Relaxed structures from a DFT study of the gas-phase abstraction MoO2Cl2 + CH3 → MoO2Cl + CH3Cl

They can include metastable forms and fragments. Learned potentials proposed many of the starting structures.

A free molecule (1 Cl, 1 Mo and 2 O atoms, doublet), relaxed in ωB97X-D3(BJ):
4
pbc="F F F"
Mo -0.133 -0.245 0.082
Cl 0.323 1.469 1.48
O -1.32 -0.048 -1.076
O 1.13 -1.177 -0.486

The products' complex (1 C, 2 Cl, 3 H, 1 Mo and 2 O atoms, doublet), relaxed in ωB97X-D3(BJ):
9
pbc="F F F"
Mo 0.472 0.864 1.322
Cl -1.207 2.004 2.432
Cl -1.264 0.068 -0.246
O 1.567 1.826 0.478
O 1.114 -0.462 2.139
C -0.299 -0.938 -1.377
H 0.168 -1.737 -0.79
H -1.001 -1.339 -2.117
H 0.45 -0.287 -1.841

The reactants' complex (1 C, 2 Cl, 3 H, 1 Mo and 2 O atoms, doublet), relaxed in ωB97X-D3(BJ):
9
pbc="F F F"
Mo 0.42 -1.274 0.281
Cl -1.821 -1.413 0.064
Cl 1.203 0.008 1.964
O 0.904 -2.811 0.663
O 1.162 -0.928 -1.161
C -0.448 1.535 -0.43
H -0.915 1.219 -1.366
H 0.575 1.917 -0.45
H -1.08 1.748 0.435
